Relaxed point defects in CuGa5Se8 (C2)

Each is one defect in a periodic cell, named by the atoms that it adds and removes. Nearby atoms may have rearranged, and its site needn't be the most stable one. Unless it was free, the lattice is the bulk crystal's, which may come from another functional.

One Ga vacancy (Cu5Ga24Se40), relaxed in r2SCAN+rVV10:
69
Lattice="0 -10.8893 0 -7.7778 0 7.7339 -19.4254 16.3339 -0.0828" pbc="T T T"
Cu -19.437 5.431 -0.052
Cu -3.85 -5.473 0.02
Ga -3.879 -0.13 0.028
Cu -7.801 -0.028 -0.02
Ga -7.772 5.314 -0.029
Ga -15.538 5.357 -0.042
Cu -11.639 5.43 -0.031
Ga -19.422 10.848 0.044
Cu -15.538 10.883 -0.042
Se -9.713 -1.461 0.085
Se -13.572 4.024 0.086
Se -5.783 3.983 0.097
Se -17.453 9.441 0.059
Se -1.905 -1.48 0.153
Ga -17.485 2.618 1.792
Se -3.728 -4.054 1.936
Se -7.852 -4.025 1.905
Ga -5.723 -2.765 1.906
Se -15.396 1.415 1.879
Se -11.737 1.418 1.918
Se -7.625 1.407 1.891
Se -3.959 1.409 1.937
Ga -9.646 2.69 1.87
Se -19.318 6.866 1.854
Se -15.638 6.904 1.893
Se -11.515 6.862 1.885
Ga -21.301 8.247 1.936
Ga -13.52 8.176 1.874
Se -19.483 12.254 1.932
Se -13.597 3.993 3.736
Se -17.545 9.515 3.725
Se -5.826 -6.885 3.765
Se -9.68 -1.447 3.772
Ga -15.636 0.003 3.816
Se -21.341 3.978 3.75
Ga -23.275 5.427 3.82
Ga -15.579 5.427 3.831
Ga -19.427 5.53 3.825
Ga -23.217 10.893 3.834
Ga -7.776 -5.462 3.872
Ga -11.652 -0.017 3.861
Ga -7.75 0.087 3.876
Se -17.513 3.978 3.9
Ga -11.679 5.532 3.857
Se -21.308 9.515 3.925
Se -5.831 -1.452 3.997
Se -13.603 -1.44 3.969
Se -9.748 3.997 3.962
Se -19.372 1.365 5.719
Ga -17.552 8.247 5.714
Se -11.803 -4.038 5.842
Se -7.691 -4.026 5.815
Se -15.701 1.391 5.797
Se -11.577 1.42 5.828
Se -7.913 1.417 5.848
Ga -13.706 2.68 5.827
Se -23.216 6.904 5.758
Se -19.535 6.865 5.797
Se -15.469 6.854 5.796
Se -23.459 12.304 5.772
Ga -5.908 -8.158 5.859
Ga -9.782 -2.755 5.863
Ga -21.37 2.618 5.858
Se -9.716 -6.906 7.648
Se -13.646 -1.462 7.636
Ga -19.432 -0.041 7.607
Se -25.282 4.025 7.565
Se -17.523 3.965 7.58
Se -21.401 9.441 7.592
